Relaxed structures: Cu2HgSnS4

The amount of As in Cu2HgSnS4 was varied, by putting it in place of one S atom (site 3 of 3) in cells of 32 and 16 atoms. In each cell the atoms and the lattice relaxed.

Cu2HgSnS4 (Pmn21), relaxed in r2SCAN (our DFT code):
{"group": "Pmn2_1", "cell": {"a": 7.855, "b": 6.736, "c": 6.45}, "sites": [["Cu", "4b", 0.2499, 0.1646, 0.5034], ["Hg", "2a", 0, 0.6621, 0.4963], ["S", "2a", 0, 0.299, 0.6245], ["S", "2a", 0, 0.6784, 0.0992], ["S", "4b", 0.2424, 0.148, 0.1469], ["Sn", "2a", 0, 0.3267, 0.0028]]}

Cu2HgSnS4 (Pmn21), relaxed in PBEsol (our DFT code):
{"group": "Pmn2_1", "cell": {"a": 7.783, "b": 6.691, "c": 6.395}, "sites": [["Cu", "4b", 0.2498, 0.8361, 0.0034], ["Hg", "2a", 0, 0.6598, 0.4969], ["S", "2a", 0, 0.2975, 0.6202], ["S", "2a", 0, 0.6836, 0.1002], ["S", "4b", 0.2448, 0.1463, 0.1481], ["Sn", "2a", 0, 0.3281, 0.0031]]}

Cu2HgSnS4 (Pmn21), relaxed in vdW-DF3-opt1 (Quantum ESPRESSO):
{"group": "Pmn2_1", "cell": {"a": 7.825, "b": 6.718, "c": 6.435}, "sites": [["Cu", "4b", 0.2499, 0.8362, 0.0033], ["Hg", "2a", 0, 0.6595, 0.496], ["S", "2a", 0, 0.296, 0.6212], ["S", "2a", 0, 0.6839, 0.0988], ["S", "4b", 0.2441, 0.1463, 0.1488], ["Sn", "2a", 0, 0.3281, 0.0032]]}

Cu2HgSnS4 (Pmn21), relaxed in HSE06 (our DFT code):
{"group": "Pmn2_1", "cell": {"a": 7.903, "b": 6.767, "c": 6.468}, "sites": [["Cu", "4b", 0.2499, 0.1693, 0.502], ["Hg", "2a", 0, 0.6629, 0.4997], ["S", "2a", 0, 0.3043, 0.6293], ["S", "2a", 0, 0.6712, 0.1043], ["S", "4b", 0.2414, 0.1514, 0.1413], ["Sn", "2a", 0, 0.3264, 0.0034]]}

Cu2HgSnS4 (Pmn21), relaxed in vdW-DF (SIESTA):
{"group": "Pmn2_1", "cell": {"a": 8.162, "b": 6.973, "c": 6.691}, "sites": [["Cu", "4b", 0.2494, 0.1666, 0.5036], ["Hg", "2a", 0, 0.6636, 0.497], ["S", "2a", 0, 0.301, 0.6244], ["S", "2a", 0, 0.6775, 0.1008], ["S", "4b", 0.2425, 0.1488, 0.1458], ["Sn", "2a", 0, 0.3261, 0.0024]]}

As substituting for S (site 3 of 3) in Cu2HgSnS4 (Pmn21), 6.25% As, relaxed in r2SCAN (our DFT code):
32
Lattice="0.0106 6.7564 6.4936 0.0068 -6.7118 6.4469 7.888 -0.0201 -6.4598" pbc="T T T"
Cu 5.9 1.08 -3.206
S 7.858 1.999 -2.438
S 5.878 -1.034 -2.306
Sn 7.882 -4.552 0.002
Cu 5.892 -1.127 -0.003
Sn 7.881 2.182 -0.006
Hg 3.936 2.253 -0.011
Cu 1.941 -1.124 0.191
S 7.859 -2.192 0.607
S 7.86 4.547 0.685
S 3.938 -2.035 0.82
S 5.97 -5.751 0.929
S 5.982 0.976 0.944
S 1.895 1.026 1.024
Hg 0.016 -2.228 3.213
Sn 3.994 -2.167 3.269
Cu 1.979 1.148 3.331
Cu 5.945 1.085 3.253
Sn 3.909 4.569 3.278
S 3.95 -4.552 3.859
S 3.989 2.159 3.864
S 7.88 2.045 4.037
S 2.052 -0.998 4.185
S 5.894 -1.009 4.179
As 2.021 5.902 4.345
Hg 3.966 2.285 6.406
Cu 1.976 -1.122 6.496
Cu 5.915 -1.097 6.474
S 3.962 -2.022 7.252
S 1.916 1.014 7.393
Hg 0.251 -2.175 9.649
Cu 1.975 1.267 9.665

As substituting for S (site 3 of 3) in Cu2HgSnS4 (Pmn21), 6.25% As, relaxed in PBEsol (our DFT code):
32
Lattice="0.0112 6.7093 6.4442 0.0071 -6.6654 6.3983 7.807 -0.0195 -6.4101" pbc="T T T"
Cu 5.836 1.065 -3.18
S 7.777 1.983 -2.452
S 5.831 -1.017 -2.277
Sn 7.806 -4.512 0.002
Cu 5.839 -1.116 0
Hg 3.899 2.243 -0.012
Sn 7.804 2.177 -0.008
Cu 1.924 -1.106 0.21
S 7.786 -2.143 0.614
S 7.78 4.551 0.686
S 3.902 -2.018 0.785
S 5.893 -5.722 0.935
S 5.906 0.956 0.946
S 1.899 1.009 1.03
Hg 0.017 -2.226 3.188
Sn 3.957 -2.162 3.244
Cu 5.882 1.075 3.226
Cu 1.962 1.135 3.31
Sn 3.859 4.534 3.252
S 3.907 -4.558 3.835
S 3.949 2.118 3.839
S 7.799 2.024 3.975
S 2.014 -0.979 4.162
S 5.857 -0.986 4.159
As 1.974 5.874 4.324
Cu 1.957 -1.111 6.445
Cu 5.859 -1.081 6.429
Hg 3.93 2.278 6.36
S 3.924 -2.004 7.169
S 1.918 0.991 7.341
Hg 0.22 -2.185 9.585
Cu 1.955 1.266 9.58

As substituting for S (site 3 of 3) in Cu2HgSnS4 (Pmn21), 6.25% As, relaxed in vdW-DF3-opt1 (Quantum ESPRESSO):
32
Lattice="0.0143 6.7402 6.4853 0.0071 -6.6893 6.432 7.8519 -0.0212 -6.4456" pbc="T T T"
Cu 5.869 1.069 -3.197
S 7.82 1.985 -2.461
S 5.865 -1.022 -2.288
Sn 7.848 -4.53 0.002
Cu 5.867 -1.12 -0.002
Sn 7.848 2.183 -0.008
Hg 3.922 2.254 -0.013
Cu 1.928 -1.116 0.224
S 7.825 -2.15 0.61
S 7.82 4.569 0.682
S 3.921 -2.019 0.793
S 5.93 -5.746 0.942
S 1.903 1.014 1.044
S 5.945 0.959 0.956
Hg 0.027 -2.229 3.199
Cu 5.92 1.08 3.245
Sn 3.987 -2.165 3.262
Cu 1.973 1.145 3.335
Sn 3.889 4.557 3.276
S 3.93 -4.573 3.846
S 3.974 2.128 3.852
S 7.844 2.029 4.006
S 2.037 -0.98 4.192
S 5.892 -0.989 4.186
As 2.002 5.911 4.365
Hg 3.954 2.288 6.391
Cu 1.965 -1.118 6.485
Cu 5.888 -1.08 6.464
S 3.945 -1.999 7.218
S 1.924 0.996 7.388
Hg 0.25 -2.18 9.633
Cu 1.966 1.284 9.634

As substituting for S (site 3 of 3) in Cu2HgSnS4 (Pmn21), 6.25% As, relaxed in HSE06 (our DFT code):
32
Lattice="-0.0009 6.7982 6.5198 0.0025 -6.7055 6.4231 7.9765 -0.0483 -6.4705" pbc="T T T"
Cu 5.975 1.085 -3.215
S 5.946 -1.083 -2.355
S 7.948 2.02 -2.407
Sn 7.964 -4.558 -0.014
Cu 5.953 -1.15 -0.021
Sn 7.964 2.172 0.001
Hg 3.983 2.274 0.014
Cu 1.962 -1.134 0.219
S 7.941 -2.233 0.62
S 7.951 4.516 0.682
S 3.976 -2.072 0.813
S 6.051 -5.745 0.865
S 6.046 1.011 0.907
S 1.911 1.075 0.991
Hg 0.003 -2.224 3.199
Sn 4.016 -2.161 3.248
Cu 5.989 1.115 3.251
Cu 1.997 1.183 3.339
Sn 3.956 4.598 3.296
S 3.992 -4.523 3.864
S 4.018 2.222 3.903
S 2.068 -1.027 4.134
S 5.933 -1.041 4.119
S 7.956 2.073 4.071
As 2.022 5.914 4.35
Cu 5.965 -1.105 6.445
Hg 4.009 2.296 6.435
Cu 1.99 -1.133 6.476
S 3.997 -2.02 7.273
S 1.922 1.057 7.383
Hg 0.219 -2.156 9.661
Cu 1.981 1.37 9.677

As substituting for S (site 3 of 3) in Cu2HgSnS4 (Pmn21), 6.25% As, relaxed in vdW-DF (SIESTA):
32
Lattice="0.0059 6.9907 6.7311 0.0075 -6.9481 6.6864 8.2073 -0.0222 -6.7006" pbc="T T T"
Cu 6.154 1.122 -3.32
S 8.181 2.085 -2.536
S 6.119 -1.085 -2.402
Sn 8.203 -4.709 0.001
Cu 6.131 -1.179 -0.003
Sn 8.199 2.247 -0.017
Hg 4.092 2.318 -0.007
Cu 2.027 -1.179 0.23
S 8.179 -2.273 0.644
S 8.173 4.7 0.699
S 4.1 -2.13 0.84
S 6.218 -5.944 0.957
S 6.222 1.016 0.966
S 1.973 1.072 1.053
Hg 0.011 -2.301 3.322
Sn 4.15 -2.245 3.38
Cu 6.181 1.131 3.371
Sn 4.065 4.734 3.395
Cu 2.055 1.193 3.463
S 4.114 -4.713 4.011
S 4.145 2.242 4.01
S 8.196 2.119 4.18
S 6.122 -1.053 4.319
S 2.13 -1.05 4.329
As 2.097 6.113 4.507
Hg 4.123 2.332 6.642
Cu 2.058 -1.189 6.739
Cu 6.14 -1.142 6.706
S 4.123 -2.11 7.521
S 1.992 1.047 7.657
Hg 0.225 -2.229 10.027
Cu 2.05 1.345 10.014

As substituting for S (site 3 of 3) in Cu2HgSnS4 (Pmn21), 12.5% As, relaxed in r2SCAN (our DFT code):
16
Lattice="-0.0152 -0.0469 -6.487 -0.0072 -6.7402 -0.0489 -7.9245 -0.0084 -0.0185" pbc="T T T"
Cu -6.004 -1.223 -6.329
S -0.09 -2.267 -5.869
S -3.98 -2.114 -5.712
S -6.052 -5.784 -5.555
S -1.957 -5.832 -5.61
Cu -1.997 -5.716 -3.287
Cu -5.978 -5.496 -3.279
Hg -7.691 -2.215 -3.313
Sn -3.967 -2.19 -3.23
S -3.942 -4.611 -2.67
S -0.076 -4.728 -2.508
S -1.988 -1.081 -2.348
As -5.891 -0.881 -2.181
Sn -0.036 -4.575 -0.057
Hg -3.98 -4.496 -0.109
Cu -2.021 -1.145 -0.056

As substituting for S (site 3 of 3) in Cu2HgSnS4 (Pmn21), 12.5% As, relaxed in PBEsol (our DFT code):
16
Lattice="-0.0146 -0.0437 -6.4372 -0.0078 -6.6926 -0.0456 -7.8416 -0.0091 -0.0178" pbc="T T T"
Cu -5.939 -1.204 -6.261
S -0.085 -2.214 -5.813
S -3.935 -2.095 -5.694
S -1.951 -5.802 -5.554
S -5.963 -5.758 -5.502
Cu -1.982 -5.68 -3.265
Cu -5.913 -5.444 -3.263
Hg -7.63 -2.23 -3.281
Sn -3.932 -2.178 -3.203
S -3.9 -4.606 -2.643
S -0.078 -4.7 -2.523
S -1.95 -1.058 -2.316
As -5.853 -0.858 -2.155
Hg -3.934 -4.46 -0.106
Sn -0.03 -4.535 -0.057
Cu -1.994 -1.13 -0.05

As substituting for S (site 3 of 3) in Cu2HgSnS4 (Pmn21), 12.5% As, relaxed in vdW-DF3-opt1 (Quantum ESPRESSO):
16
Lattice="-0.0182 -0.0511 -6.4742 -0.0102 -6.7194 -0.0534 -7.8896 -0.0119 -0.0223" pbc="T T T"
Cu -5.993 -1.231 -6.285
S -0.105 -2.235 -5.859
S -3.97 -2.106 -5.726
S -1.968 -5.837 -5.592
S -6.017 -5.792 -5.537
Cu -1.997 -5.712 -3.293
Cu -5.959 -5.458 -3.288
Hg -7.638 -2.231 -3.318
Sn -3.946 -2.186 -3.224
S -3.927 -4.629 -2.677
S -0.089 -4.724 -2.54
S -1.954 -1.072 -2.334
As -5.869 -0.854 -2.154
Sn -0.039 -4.559 -0.065
Hg -3.964 -4.483 -0.12
Cu -2.02 -1.134 -0.061

As substituting for S (site 3 of 3) in Cu2HgSnS4 (Pmn21), 12.5% As, relaxed in HSE06 (our DFT code):
16
Lattice="-0.0067 -0.0554 -6.5016 -0.0076 -6.7603 -0.0577 -7.9768 -0.0089 -0.0081" pbc="T T T"
Cu -6.023 -1.256 -6.34
S -0.068 -2.315 -5.866
S -1.946 -5.828 -5.659
S -3.99 -2.151 -5.706
S -6.082 -5.781 -5.598
Cu -2.011 -5.71 -3.294
Cu -6.006 -5.492 -3.287
Hg -7.785 -2.236 -3.294
Sn -4.002 -2.198 -3.249
S -3.971 -4.591 -2.643
S -0.054 -4.736 -2.481
S -2.018 -1.111 -2.393
As -5.943 -0.91 -2.207
Hg -3.996 -4.511 -0.087
Cu -2.028 -1.175 -0.073
Sn -0.029 -4.584 -0.049

As substituting for S (site 3 of 3) in Cu2HgSnS4 (Pmn21), 12.5% As, relaxed in vdW-DF (SIESTA):
16
Lattice="-0.0134 -0.0444 -6.7217 -0.0047 -6.9679 -0.0466 -8.2594 -0.0054 -0.0162" pbc="T T T"
Cu -6.248 -1.29 -6.514
S -0.09 -2.338 -6.085
S -4.138 -2.199 -5.92
S -6.296 -5.964 -5.761
S -2.026 -6.013 -5.817
Cu -2.075 -5.9 -3.395
Cu -6.228 -5.641 -3.391
Hg -8.037 -2.267 -3.425
Sn -4.139 -2.252 -3.349
S -4.106 -4.758 -2.755
S -0.07 -4.882 -2.6
S -2.077 -1.132 -2.45
As -6.145 -0.908 -2.25
Hg -4.139 -4.675 -0.106
Sn -0.03 -4.732 -0.06
Cu -2.114 -1.182 -0.065
